Relaxed crystal structures

Ca3MoN4 (Pmn21), relaxed in r2SCAN:
{"group": "Pmn2_1", "cell": {"a": 7.644, "b": 6.61, "c": 5.173}, "sites": [["Ca", "2a", 0, 0.1512, 0], ["Ca", "4b", 0.2436, 0.3276, 0.5], ["Mo", "2a", 0, 0.8241, 0.4552], ["N", "2a", 0, 0.1041, 0.5291], ["N", "2a", 0, 0.8205, 0.1031], ["N", "4b", 0.2113, 0.6876, 0.5335]]}

Mg3CrN4 (Pmn21), relaxed in r2SCAN:
{"group": "Pmn2_1", "cell": {"a": 6.556, "b": 5.678, "c": 5.147}, "sites": [["Mg", "2a", 0, 0.1525, 0], ["Mg", "4b", 0.247, 0.3282, 0.4983], ["Cr", "2a", 0, 0.8259, 0.4885], ["N", "2a", 0, 0.1176, 0.5916], ["N", "2a", 0, 0.8214, 0.1561], ["N", "4b", 0.2215, 0.6821, 0.5934]]}
